Relaxed structures from a DFT study of these cases:
- the reaction C6H11* + H2 → C6H12 + H* at a full inhibitor layer of 3-hexyne (bound by hexyne + H* → C6H11*; 2.7 per nm²) on amorphous TiO2 with 4.1 OH per nm²
- the reaction C6H11O* + H2 → C6H12O + H* at a full inhibitor layer of 3-hexyne (bound by hexyne + H* → C6H11*; 2.7 per nm²) on amorphous TiO2 with 4.1 OH per nm²
- H2 adsorbed on a full inhibitor layer of 3-hexyne (bound by hexyne + H* → C6H11*; 2.7 per nm²) on amorphous TiO2 with 4.1 OH per nm²

They can include metastable forms and reference structures, such as a clean host or a free molecule. Learned potentials proposed many of the starting structures, and made any amorphous part.

A slab (C24H46O75Ti36), relaxed in r2SCAN+rVV10 with the first 47 atoms held:
181
Lattice="13 0 0 -6.5 11.2583 0 0 0 30" pbc="T T F"
O 7.145 3.862 6
O -3.152 5.491 6.403
O 4.19 3.112 6.476
O 3.922 0.177 6.751
Ti 8.773 4.061 6.781
O -2.293 8.465 6.923
O 9.6 2.466 7.042
Ti 5.65 3.967 7.07
Ti -2.344 6.75 7.475
Ti 3.905 1.723 7.724
O 5.365 5.664 7.66
Ti -2.189 10.043 7.885
O -0.652 6.258 7.987
Ti 9.406 1.253 8.396
O 8.118 4.448 8.43
O 4.618 8.38 8.356
O 4.009 11.092 8.418
O 5.609 2.754 8.466
O 7.615 0.843 8.588
O 2.293 1.978 8.579
O -0.467 9.516 8.633
O -3.709 9.711 8.83
Ti 5.281 6.845 9.042
O 4.681 0.531 9.054
O -3.212 6.684 9.059
O 7.301 7.459 9.077
O 1.489 4.777 9.332
O 6.505 10.214 9.357
Ti 4.756 9.804 9.48
Ti 6.247 1.338 9.596
Ti 8.244 5.801 9.605
Ti 0.101 5.889 9.558
Ti -5.105 9.102 9.731
O 9.809 2.031 9.945
O 3.756 6.204 9.909
Ti 1.299 1.832 10.098
Ti 0.307 9.35 10.187
O 2.165 9.78 10.227
O -0.526 1.768 10.281
O 6.402 5.481 10.282
O 0.693 7.411 10.531
Ti 2.87 4.807 10.566
O -1.097 5.112 10.661
O 4.293 3.589 10.766
O 5.373 8.192 10.752
O -0.17 11.157 10.923
O 1.778 0.325 10.963
O 6.787 2.573 11.082
Ti 10.988 1.417 11.195
O 8.896 5.044 11.16
O 1.803 3.082 11.342
O -1.381 8.985 11.268
O 4.385 10.723 11.265
Ti 5.804 4.256 11.443
O -4.384 8.768 11.432
Ti -2.454 4.952 11.832
Ti 2.668 10.145 11.959
O 10.688 3.05 12.139
O 1.956 5.517 12.101
O 8.777 0.736 12.171
O 4.675 5.613 12.338
Ti 1.531 7.302 12.284
O 3.132 8.151 12.338
Ti -2.829 8.575 12.328
Ti 5.082 7.528 12.379
O 0.938 9.363 12.441
O -2.429 6.765 12.521
Ti -0.744 10.43 12.614
Ti 2.145 0.066 12.73
Ti 7.471 1.87 12.703
O -2.692 10.608 12.74
O 6.801 6.982 13.004
O 11.908 1.18 13.089
Ti 1.852 3.384 13.214
O 6.268 3.89 13.325
O 6.266 0.744 13.466
O 5.473 8.976 13.516
O 2.169 1.633 13.577
O -5.571 10.339 13.661
O -2.2 4.747 13.772
Ti -1.493 2.983 13.869
O 0.548 6.912 13.869
O -1.164 9.127 13.938
O 0.241 3.624 13.968
H 0.292 5.984 13.988
O 3.483 10.488 14.019
Ti 5.436 10.826 13.985
O -3.769 8.168 14.062
Ti 7.317 8.341 14.053
O 8.34 2.649 14.155
O 3.213 4.019 14.241
Ti 4.718 4.993 14.155
Ti -2.897 6.436 14.429
O 4.239 6.733 14.587
H 7.143 0.427 14.89
Ti 7.433 4.226 15.03
O 8.583 5.6 15.021
Ti -0.362 8.262 15.281
O 10.675 2.432 15.358
H -3.093 10.128 15.411
O 7.87 0.373 15.544
O -1.559 6.802 15.52
O 1.396 8.881 15.497
O 5.856 4.923 15.615
Ti 2.726 10.044 15.633
O 12.313 0.02 15.653
O 6.744 7.979 15.72
H 1.274 1.554 15.758
Ti 8.985 1.918 15.908
H 3.732 1.231 16.032
Ti 5.002 7.475 16.081
H 5.239 0.353 16.292
O 4.025 8.97 16.332
O 7.94 3.253 16.523
C -3.035 10.378 16.476
C 4.205 0.449 16.629
H -0.472 3.184 16.669
C -0.093 0.341 16.83
C 0.892 1.476 16.778
O -1.052 9.086 16.753
H -4.061 10.453 16.84
O 9.789 0.286 16.91
H 1.175 3.583 17.155
C -2.342 9.242 17.165
C 0.381 2.839 17.253
H 2.273 7.3 17.253
H 1.743 1.202 17.407
H 8.214 6.499 17.533
O 4.684 6.59 17.635
H 4.228 0.775 17.672
H 10.578 2.505 17.663
H 5.38 10.103 17.843
H 0.401 10.866 17.809
C 6.106 10.904 17.935
H 3.753 3.34 17.997
H 5.384 4.01 17.998
H 0.339 5.885 17.953
C 2.365 6.535 18.02
H -4.907 8.966 18.008
C 9.479 0.791 18.126
C -2.844 8.388 18.066
H 0.079 2.807 18.302
C 3.605 6.101 18.302
C 9.854 2.074 18.353
H -2.162 7.619 18.423
C 4.523 3.787 18.63
C 8.222 6.886 18.554
C -4.242 8.319 18.586
C 1.095 6.146 18.706
C 0.666 11.255 18.791
H 6.816 1.03 18.85
H 7.201 6.832 18.938
H 2.529 10.149 18.905
H 0.348 8.17 18.963
C 2.175 11.179 19.041
H 8.627 3.622 19.074
H 8.849 6.226 19.16
H -2.001 4.407 19.258
C 3.996 5.058 19.303
H 1.233 5.249 19.315
H -5.223 11.08 19.261
C -6.317 11.173 19.291
H 4.822 3.049 19.377
C 9.404 2.953 19.469
H 0.128 10.664 19.535
H -0.013 0.95 19.591
C 0.547 7.284 19.572
H -4.273 8.681 19.623
H 3.147 4.824 19.946
H 4.779 5.482 19.941
C 10.544 3.793 20.04
H 8.898 0.201 20.072
H -0.39 6.999 20.058
H 6.302 9.185 20.064
H 8.927 2.364 20.257
H 1.267 7.557 20.347
C 6.116 10.225 20.34
H 5.034 10.353 20.43
H -1.673 3.16 20.465
H 10.185 4.462 20.823
H 6.559 10.4 21.321

A slab (C24H48O75Ti36), relaxed in r2SCAN+rVV10 with the first 47 atoms held:
183
Lattice="13 0 0 -6.5 11.2583 0 0 0 30" pbc="T T F"
O 7.145 3.862 6
O -3.152 5.491 6.403
O 4.19 3.112 6.476
O 3.922 0.177 6.751
Ti 8.773 4.061 6.781
O -2.293 8.465 6.923
O 9.6 2.466 7.042
Ti 5.65 3.967 7.07
Ti -2.344 6.75 7.475
Ti 3.905 1.723 7.724
O 5.365 5.664 7.66
Ti -2.189 10.043 7.885
O -0.652 6.258 7.987
Ti 9.406 1.253 8.396
O 8.118 4.448 8.43
O 4.618 8.38 8.356
O 4.009 11.092 8.418
O 5.609 2.754 8.466
O 7.615 0.843 8.588
O 2.293 1.978 8.579
O -0.467 9.516 8.633
O -3.709 9.711 8.83
Ti 5.281 6.845 9.042
O 4.681 0.531 9.054
O -3.212 6.684 9.059
O 7.301 7.459 9.077
O 1.489 4.777 9.332
O 6.505 10.214 9.357
Ti 4.756 9.804 9.48
Ti 6.247 1.338 9.596
Ti 8.244 5.801 9.605
Ti 0.101 5.889 9.558
Ti -5.105 9.102 9.731
O 9.809 2.031 9.945
O 3.756 6.204 9.909
Ti 1.299 1.832 10.098
Ti 0.307 9.35 10.187
O 2.165 9.78 10.227
O -0.526 1.768 10.281
O 6.402 5.481 10.282
O 0.693 7.411 10.531
Ti 2.87 4.807 10.566
O -1.097 5.112 10.661
O 4.293 3.589 10.766
O 5.373 8.192 10.752
O -0.17 11.157 10.923
O 1.778 0.325 10.963
O 6.786 2.574 11.07
Ti 10.988 1.42 11.196
O 8.897 5.039 11.157
O 1.802 3.083 11.341
O -1.382 8.986 11.271
O 4.385 10.725 11.269
Ti 5.807 4.258 11.443
O -4.386 8.762 11.429
Ti -2.457 4.95 11.833
Ti 2.665 10.148 11.96
O 10.688 3.052 12.142
O 1.961 5.513 12.105
O 8.766 0.733 12.167
Ti 1.524 7.301 12.285
Ti -2.835 8.572 12.328
O 4.688 5.607 12.363
Ti 5.083 7.526 12.377
O 3.131 8.14 12.357
O 0.938 9.359 12.436
O -2.443 6.762 12.522
Ti -0.748 10.42 12.615
Ti 2.147 0.075 12.729
Ti 7.456 1.872 12.695
O -2.696 10.603 12.742
O 6.806 6.996 12.999
O 11.904 1.187 13.093
Ti 1.851 3.399 13.21
O 6.315 3.878 13.306
O 6.248 0.753 13.451
O 5.458 8.972 13.525
O 2.163 1.645 13.574
O -5.582 10.346 13.639
O -2.225 4.744 13.78
O 0.506 6.898 13.842
Ti -1.494 2.989 13.879
O -1.154 9.126 13.945
O 0.237 3.644 13.961
H 0.263 5.966 13.959
Ti 7.314 8.359 14.043
O 3.478 10.494 14.022
Ti 5.428 10.829 13.981
O -3.777 8.179 14.057
O 8.359 2.612 14.162
O 3.216 4.023 14.243
Ti 4.741 4.968 14.181
Ti -2.934 6.434 14.428
O 4.302 6.69 14.673
H 7.134 0.409 14.858
Ti 7.457 4.176 15.042
O 8.537 5.605 15.025
Ti -0.369 8.247 15.294
H -3 10.171 15.344
O 10.706 2.432 15.383
O 7.85 0.352 15.523
O -1.623 6.822 15.529
O 1.396 8.86 15.45
O 12.317 0.009 15.65
O 5.85 4.734 15.643
Ti 2.696 10.042 15.625
H 1.222 1.601 15.725
O 6.755 8.028 15.725
H 3.753 1.3 15.924
Ti 9.009 1.888 15.887
Ti 5.026 7.545 16.129
H 5.265 0.456 16.26
O 3.991 8.99 16.381
C -2.993 10.451 16.403
O 8.03 3.218 16.546
C 4.218 0.539 16.554
H -0.515 3.214 16.706
O -1.037 9.124 16.742
H -4.035 10.521 16.721
C -0.11 0.375 16.824
C 0.868 1.517 16.753
H 0.498 6.201 16.765
H 1.16 6.551 16.801
O 9.737 0.29 16.905
H 1.153 3.624 17.107
C 0.368 2.878 17.248
H 3.701 4.266 17.234
C -2.317 9.345 17.156
H 1.738 1.243 17.356
H 4.193 0.883 17.591
O 4.882 6.621 17.676
H 8.17 6.735 17.726
H 0.361 11.131 17.796
H 10.751 2.321 17.91
H 5.356 10.161 17.863
C 6.075 10.969 17.945
H -4.863 9.242 18.044
C -2.83 8.578 18.127
C 9.527 0.664 18.201
H 5.984 4.317 18.226
H 0.121 2.851 18.312
C 3.834 4.563 18.281
C 3.848 6.058 18.364
H -2.168 7.818 18.538
C 10.069 1.829 18.6
H 5.111 2.866 18.717
C 8.174 7.197 18.716
C -4.225 8.601 18.657
H 2.398 9.981 18.707
C 7.164 0.013 18.832
C 5.136 3.954 18.804
H 2.98 4.178 18.841
H 0.45 7.87 18.979
H 3.204 7.905 19.03
C 2.162 11.007 19.01
H 6.92 1.037 19.123
H 10.102 4.514 19.121
C 3.001 6.837 19.051
H 7.144 7.215 19.078
H 8.427 3.984 19.179
C 0.104 0.041 19.306
H 1.201 0.018 19.304
H 1.338 5.521 19.353
H 8.756 6.559 19.384
H 0.076 10.584 19.441
H -0.167 1.068 19.578
C 9.377 3.95 19.713
H -4.233 9.028 19.67
C 1.801 6.39 19.831
C 9.843 2.506 19.908
H 5.292 4.213 19.854
C 0.77 7.509 19.96
H 6.31 9.309 20.118
H 2.437 11.092 20.064
C 6.064 10.344 20.364
H 4.974 10.418 20.423
H 9.113 1.957 20.507
H 10.78 2.508 20.48
H -0.116 7.176 20.502
H 1.193 8.359 20.502
H 9.256 4.455 20.673
H 2.094 6.06 20.836
H 6.472 10.566 21.351

A slab (C24H48O75Ti36), relaxed in r2SCAN+rVV10 with the first 47 atoms held:
183
Lattice="13 0 0 -6.5 11.2583 0 0 0 30" pbc="T T F"
O 7.145 3.862 6
O -3.152 5.491 6.403
O 4.19 3.112 6.476
O 3.922 0.177 6.751
Ti 8.773 4.061 6.781
O -2.293 8.465 6.923
O 9.6 2.466 7.042
Ti 5.65 3.967 7.07
Ti -2.344 6.75 7.475
Ti 3.905 1.723 7.724
O 5.365 5.664 7.66
Ti -2.189 10.043 7.885
O -0.652 6.258 7.987
Ti 9.406 1.253 8.396
O 8.118 4.448 8.43
O 4.618 8.38 8.356
O 4.009 11.092 8.418
O 5.609 2.754 8.466
O 7.615 0.843 8.588
O 2.293 1.978 8.579
O -0.467 9.516 8.633
O -3.709 9.711 8.83
Ti 5.281 6.845 9.042
O 4.681 0.531 9.054
O -3.212 6.684 9.059
O 7.301 7.459 9.077
O 1.489 4.777 9.332
O 6.505 10.214 9.357
Ti 4.756 9.804 9.48
Ti 6.247 1.338 9.596
Ti 8.244 5.801 9.605
Ti 0.101 5.889 9.558
Ti -5.105 9.102 9.731
O 9.809 2.031 9.945
O 3.756 6.204 9.909
Ti 1.299 1.832 10.098
Ti 0.307 9.35 10.187
O 2.165 9.78 10.227
O -0.526 1.768 10.281
O 6.402 5.481 10.282
O 0.693 7.411 10.531
Ti 2.87 4.807 10.566
O -1.097 5.112 10.661
O 4.293 3.589 10.766
O 5.373 8.192 10.752
O -0.17 11.157 10.923
O 1.778 0.325 10.963
O 6.787 2.573 11.081
Ti 10.988 1.416 11.194
O 8.896 5.045 11.16
O 1.804 3.083 11.339
O -1.381 8.986 11.272
O 4.385 10.723 11.265
Ti 5.804 4.256 11.443
O -4.385 8.767 11.432
Ti -2.455 4.953 11.832
Ti 2.666 10.149 11.96
O 10.688 3.05 12.137
O 1.957 5.515 12.102
O 8.777 0.737 12.172
O 4.677 5.613 12.341
Ti 1.532 7.303 12.284
O 3.133 8.149 12.338
Ti -2.832 8.575 12.33
Ti 5.081 7.53 12.378
O 0.939 9.361 12.442
O -2.429 6.765 12.521
Ti -0.745 10.428 12.615
Ti 2.144 0.066 12.73
Ti 7.469 1.871 12.705
O -2.693 10.605 12.743
O 6.801 6.982 13.007
O 11.908 1.179 13.087
Ti 1.854 3.389 13.211
O 6.27 3.886 13.324
O 6.267 0.744 13.466
O 5.474 8.975 13.517
O 2.171 1.637 13.569
O -5.571 10.34 13.664
O -2.202 4.746 13.771
Ti -1.493 2.983 13.866
O 0.552 6.915 13.871
O -1.16 9.13 13.945
O 0.241 3.627 13.961
H 0.294 5.986 13.989
O 3.483 10.485 14.021
Ti 5.436 10.826 13.984
O -3.77 8.167 14.062
Ti 7.314 8.339 14.058
O 8.341 2.647 14.156
O 3.214 4.019 14.244
Ti 4.718 4.993 14.157
Ti -2.897 6.436 14.429
O 4.237 6.732 14.594
H 7.146 0.425 14.893
Ti 7.436 4.224 15.03
O 8.584 5.599 15.022
Ti -0.36 8.26 15.285
O 10.676 2.431 15.355
H -3.105 10.116 15.412
O 7.874 0.372 15.547
O -1.556 6.798 15.517
O 1.397 8.882 15.508
O 5.858 4.921 15.614
Ti 2.729 10.042 15.637
O 12.312 0.021 15.652
H 1.256 1.582 15.704
O 6.738 7.972 15.725
Ti 8.988 1.917 15.911
H 3.748 1.215 16.02
Ti 4.996 7.469 16.09
H 5.245 0.324 16.289
O 4.028 8.97 16.34
O 7.943 3.253 16.524
C -3.041 10.367 16.477
C 4.212 0.432 16.623
H -0.482 3.206 16.641
C 0.896 1.509 16.732
C -0.076 0.364 16.813
O -1.06 9.073 16.759
H -4.065 10.451 16.846
O 9.796 0.285 16.911
H 1.172 3.619 17.086
C 0.385 2.871 17.208
C -2.352 9.227 17.164
H 1.764 1.246 17.343
H 2.265 7.334 17.284
H 8.193 6.473 17.537
O 4.665 6.576 17.639
H 4.235 0.764 17.664
H 10.593 2.503 17.657
H 0.426 10.84 17.812
H 3.693 3.32 17.853
H 5.336 3.958 17.905
H 0.322 5.875 17.896
H 5.45 10.118 17.872
C 6.161 10.934 17.932
C 2.344 6.532 18.016
H -4.926 8.943 17.988
C 9.492 0.792 18.128
C -2.862 8.367 18.057
H 0.106 2.846 18.263
C 3.577 6.066 18.277
C 9.868 2.076 18.351
H -2.183 7.594 18.412
C 4.462 3.727 18.515
C 8.202 6.869 18.554
C -4.262 8.302 18.574
C 1.063 6.122 18.669
H 6.824 1.011 18.84
C 0.684 11.239 18.792
H 7.182 6.819 18.941
H 2.558 10.154 18.924
H 0.301 8.135 18.961
C 2.193 11.181 19.048
H 8.649 3.629 19.074
H 4.735 2.952 19.235
H -1.976 4.41 19.241
C 3.95 4.977 19.234
H 8.83 6.214 19.165
H -5.132 11.062 19.215
H 1.194 5.211 19.258
C -6.216 11.233 19.263
H 0.167 1.036 19.511
C 9.427 2.959 19.466
H 0.15 10.649 19.538
C 0.489 7.235 19.551
H -4.295 8.673 19.608
H 3.094 4.731 19.865
H 4.735 5.364 19.892
C 10.575 3.797 20.027
H -0.458 6.933 20.005
H 8.909 0.214 20.078
H 6.303 9.319 20.152
H 8.953 2.374 20.258
H -1.641 3.162 20.445
H 1.186 7.491 20.351
H 3.726 7.816 20.413
C 6.182 10.382 20.372
H 5.111 10.576 20.47
H 10.224 4.467 20.814
H 4.02 8.074 21.046
H 6.654 10.586 21.335

A slab (C24H46O75Ti36), relaxed in r2SCAN+rVV10 with the first 47 atoms held:
181
Lattice="13 0 0 -6.5 11.2583 0 0 0 30" pbc="T T F"
O 7.145 3.862 6
O -3.152 5.491 6.403
O 4.19 3.112 6.476
O 3.922 0.177 6.751
Ti 8.773 4.061 6.781
O -2.293 8.465 6.923
O 9.6 2.466 7.042
Ti 5.65 3.967 7.07
Ti -2.344 6.75 7.475
Ti 3.905 1.723 7.724
O 5.365 5.664 7.66
Ti -2.189 10.043 7.885
O -0.652 6.258 7.987
Ti 9.406 1.253 8.396
O 8.118 4.448 8.43
O 4.618 8.38 8.356
O 4.009 11.092 8.418
O 5.609 2.754 8.466
O 7.615 0.843 8.588
O 2.293 1.978 8.579
O -0.467 9.516 8.633
O -3.709 9.711 8.83
Ti 5.281 6.845 9.042
O 4.681 0.531 9.054
O -3.212 6.684 9.059
O 7.301 7.459 9.077
O 1.489 4.777 9.332
O 6.505 10.214 9.357
Ti 4.756 9.804 9.48
Ti 6.247 1.338 9.596
Ti 8.244 5.801 9.605
Ti 0.101 5.889 9.558
Ti -5.105 9.102 9.731
O 9.809 2.031 9.945
O 3.756 6.204 9.909
Ti 1.299 1.832 10.098
Ti 0.307 9.35 10.187
O 2.165 9.78 10.227
O -0.526 1.768 10.281
O 6.402 5.481 10.282
O 0.693 7.411 10.531
Ti 2.87 4.807 10.566
O -1.097 5.112 10.661
O 4.293 3.589 10.766
O 5.373 8.192 10.752
O -0.17 11.157 10.923
O 1.778 0.325 10.963
O 6.787 2.573 11.081
Ti 10.988 1.417 11.194
O 8.896 5.045 11.16
O 1.803 3.082 11.342
O -1.38 8.986 11.271
O 4.385 10.723 11.266
Ti 5.804 4.256 11.442
O -4.385 8.766 11.432
Ti -2.454 4.952 11.832
Ti 2.666 10.148 11.959
O 10.688 3.05 12.138
O 1.956 5.516 12.101
O 8.776 0.737 12.172
O 4.677 5.612 12.339
Ti 1.532 7.303 12.284
O 3.133 8.15 12.338
Ti -2.831 8.575 12.329
Ti 5.081 7.529 12.378
O 0.938 9.362 12.442
O -2.428 6.765 12.521
Ti -0.745 10.429 12.615
Ti 2.145 0.067 12.73
Ti 7.469 1.872 12.705
O -2.693 10.606 12.741
O 6.802 6.982 13.004
O 11.908 1.179 13.088
Ti 1.853 3.386 13.214
O 6.27 3.887 13.324
O 6.266 0.745 13.466
O 5.474 8.975 13.515
O 2.17 1.634 13.576
O -5.571 10.339 13.66
O -2.201 4.746 13.772
Ti -1.493 2.983 13.868
O 0.55 6.914 13.87
O -1.16 9.131 13.945
O 0.241 3.625 13.966
H 0.292 5.986 13.987
O 3.483 10.486 14.019
Ti 5.436 10.825 13.983
O -3.768 8.168 14.061
Ti 7.317 8.34 14.052
O 8.341 2.647 14.156
O 3.214 4.019 14.242
Ti 4.718 4.993 14.156
Ti -2.896 6.436 14.429
O 4.239 6.731 14.59
H 7.145 0.425 14.891
Ti 7.436 4.224 15.031
O 8.584 5.6 15.021
Ti -0.359 8.261 15.284
O 10.676 2.43 15.357
H -3.099 10.118 15.419
O 7.873 0.372 15.545
O -1.557 6.8 15.518
O 1.398 8.88 15.504
O 5.858 4.921 15.615
Ti 2.728 10.043 15.634
O 12.314 0.019 15.651
H 1.274 1.556 15.749
O 6.745 7.977 15.72
Ti 8.987 1.917 15.909
H 3.736 1.219 16.039
Ti 5.003 7.473 16.084
H 5.24 0.337 16.299
O 4.028 8.969 16.332
O 7.944 3.253 16.524
C -3.037 10.366 16.485
C 4.207 0.436 16.636
H -0.47 3.186 16.66
C -0.088 0.343 16.825
C 0.895 1.479 16.77
O -1.053 9.076 16.76
O 9.793 0.284 16.91
H -4.062 10.443 16.853
H 1.177 3.586 17.144
C 0.383 2.842 17.243
C -2.344 9.229 17.17
H 2.28 7.306 17.259
H 1.747 1.207 17.397
H 8.212 6.478 17.531
O 4.689 6.591 17.641
H 4.231 0.762 17.679
H 10.586 2.503 17.66
H 5.398 10.098 17.845
H 0.414 10.841 17.81
H 0.342 5.887 17.941
C 6.121 10.903 17.932
H 3.774 3.342 17.967
H 5.404 4.013 18
C 2.369 6.533 18.02
H -4.911 8.944 18.004
C 9.485 0.79 18.127
C -2.848 8.37 18.067
H 0.081 2.811 18.292
C 3.608 6.095 18.301
C 9.861 2.073 18.352
H -2.166 7.599 18.422
C 4.534 3.783 18.617
C 8.219 6.865 18.552
C -4.247 8.299 18.584
C 1.096 6.139 18.699
H 6.818 1.015 18.836
C 0.675 11.242 18.789
H 7.198 6.811 18.936
H 2.545 10.151 18.916
H 0.351 8.161 18.974
C 2.184 11.179 19.043
H 8.631 3.618 19.074
H -2 4.415 19.243
H 8.847 6.206 19.158
C 3.995 5.045 19.296
H 1.231 5.236 19.299
H -5.2 11.043 19.251
C -6.29 11.174 19.282
H 4.822 3.037 19.36
C 9.413 2.954 19.467
H 0.14 10.655 19.537
H 0.05 0.962 19.566
C 0.547 7.27 19.575
H -4.281 8.662 19.621
H 3.141 4.802 19.929
H 4.77 5.467 19.945
C 10.554 3.8 20.029
H 8.901 0.209 20.074
H -0.391 6.981 20.056
H 6.266 9.212 20.086
H 8.943 2.365 20.259
C 6.115 10.262 20.348
H -1.657 3.171 20.448
H 1.266 7.535 20.354
H 5.039 10.427 20.44
H 10.198 4.467 20.815
H 6.569 10.437 21.324

A slab (C24H46O75Ti36), relaxed in r2SCAN+rVV10 with the first 47 atoms held:
181
Lattice="13 0 0 -6.5 11.2583 0 0 0 30" pbc="T T F"
O 7.145 3.862 6
O -3.152 5.491 6.403
O 4.19 3.112 6.476
O 3.922 0.177 6.751
Ti 8.773 4.061 6.781
O -2.293 8.465 6.923
O 9.6 2.466 7.042
Ti 5.65 3.967 7.07
Ti -2.344 6.75 7.475
Ti 3.905 1.723 7.724
O 5.365 5.664 7.66
Ti -2.189 10.043 7.885
O -0.652 6.258 7.987
Ti 9.406 1.253 8.396
O 8.118 4.448 8.43
O 4.618 8.38 8.356
O 4.009 11.092 8.418
O 5.609 2.754 8.466
O 7.615 0.843 8.588
O 2.293 1.978 8.579
O -0.467 9.516 8.633
O -3.709 9.711 8.83
Ti 5.281 6.845 9.042
O 4.681 0.531 9.054
O -3.212 6.684 9.059
O 7.301 7.459 9.077
O 1.489 4.777 9.332
O 6.505 10.214 9.357
Ti 4.756 9.804 9.48
Ti 6.247 1.338 9.596
Ti 8.244 5.801 9.605
Ti 0.101 5.889 9.558
Ti -5.105 9.102 9.731
O 9.809 2.031 9.945
O 3.756 6.204 9.909
Ti 1.299 1.832 10.098
Ti 0.307 9.35 10.187
O 2.165 9.78 10.227
O -0.526 1.768 10.281
O 6.402 5.481 10.282
O 0.693 7.411 10.531
Ti 2.87 4.807 10.566
O -1.097 5.112 10.661
O 4.293 3.589 10.766
O 5.373 8.192 10.752
O -0.17 11.157 10.923
O 1.778 0.325 10.963
O 6.787 2.575 11.081
Ti 10.988 1.416 11.194
O 8.897 5.045 11.16
O 1.803 3.084 11.339
O -1.38 8.986 11.275
O 4.384 10.723 11.264
Ti 5.803 4.256 11.443
O -4.388 8.766 11.434
Ti -2.454 4.951 11.832
Ti 2.668 10.147 11.959
O 10.69 3.048 12.138
O 1.956 5.515 12.103
O 8.78 0.736 12.172
O 4.674 5.616 12.336
Ti 1.533 7.304 12.283
O 3.134 8.151 12.336
Ti -2.835 8.575 12.329
Ti 5.082 7.532 12.379
O 0.939 9.36 12.441
O -2.426 6.765 12.519
Ti -0.745 10.427 12.618
Ti 2.146 0.069 12.732
Ti 7.47 1.868 12.702
O -2.694 10.603 12.745
O 6.801 6.983 13.006
O 11.912 1.177 13.092
Ti 1.854 3.393 13.212
O 6.261 3.89 13.325
O 6.266 0.744 13.465
O 5.48 8.981 13.512
O 2.18 1.64 13.568
O -5.566 10.345 13.672
O -2.195 4.746 13.769
Ti -1.491 2.981 13.867
O 0.557 6.917 13.872
O 0.244 3.622 13.967
H 0.295 5.99 13.99
O -1.154 9.138 13.955
O 3.487 10.487 14.024
Ti 5.439 10.827 13.995
O 8.339 2.653 14.148
O -3.765 8.168 14.06
Ti 7.318 8.341 14.055
O 3.21 4.027 14.248
Ti 4.714 5.001 14.153
Ti -2.89 6.436 14.425
O 4.233 6.743 14.582
H 7.144 0.426 14.89
Ti 7.43 4.232 15.021
O 8.588 5.598 15.011
Ti -0.352 8.259 15.288
O 10.672 2.429 15.352
H -3.128 10.086 15.444
O 7.873 0.375 15.543
O -1.55 6.795 15.513
O 1.403 8.884 15.512
O 5.858 4.947 15.608
Ti 2.735 10.045 15.642
O 12.309 0.005 15.671
H 1.179 1.614 15.675
O 6.742 7.975 15.72
Ti 8.979 1.922 15.904
H 3.737 1.18 16.041
Ti 5 7.467 16.082
H 5.239 0.293 16.294
O 4.034 8.97 16.338
O 7.927 3.257 16.513
C -3.044 10.334 16.508
C 4.21 0.4 16.641
C 0.878 1.522 16.72
H -0.518 3.205 16.707
C -0.078 0.363 16.83
O -1.049 9.056 16.773
O 9.792 0.291 16.915
H -4.061 10.418 16.896
H 1.143 3.628 17.116
C 0.369 2.867 17.242
C -2.343 9.191 17.178
H 1.784 1.265 17.271
H 2.266 7.334 17.269
H 8.233 6.416 17.439
H 10.565 2.519 17.633
O 4.666 6.581 17.633
H 4.246 0.736 17.681
H 0.405 10.851 17.816
H 3.738 3.336 17.889
H 0.31 5.926 17.925
H 5.46 10.111 17.889
H 5.37 4.002 17.951
C 2.345 6.545 18.014
C -2.846 8.305 18.049
H -4.91 8.869 17.983
C 6.166 10.934 17.953
C 9.469 0.811 18.12
C 9.836 2.101 18.326
H 0.118 2.81 18.303
C 3.579 6.085 18.284
H -2.161 7.533 18.392
C 8.221 6.775 18.469
C -4.25 8.209 18.549
C 4.494 3.761 18.555
C 1.068 6.155 18.687
C 7.162 0.008 18.789
H 6.803 1.039 18.821
H 7.194 6.709 18.835
H 2.535 10.182 18.933
H 0.345 8.18 18.996
C 2.171 11.21 19.047
H 8.559 3.608 19.054
H -2.112 4.526 19.083
H 8.84 6.103 19.068
H 0.868 0.874 19.26
H 4.773 2.998 19.285
C 3.954 5.01 19.257
H 1.191 5.24 19.271
C -6.239 11.226 19.291
C 9.391 2.997 19.431
H 0.127 10.689 19.545
C 0.533 7.277 19.582
H -4.294 8.535 19.598
H -5.558 10.411 19.563
C 10.511 3.919 19.91
H 3.093 4.757 19.877
H 4.725 5.413 19.922
H 8.888 0.254 20.073
H -0.407 6.99 20.06
H 11.531 0.928 20.192
H 8.988 2.413 20.264
H -1.649 3.35 20.315
C 12.2 0.089 20.388
H 1.256 7.521 20.364
H 5.091 10.441 20.437
H 10.156 4.597 20.687
H 12.663 0.236 21.365
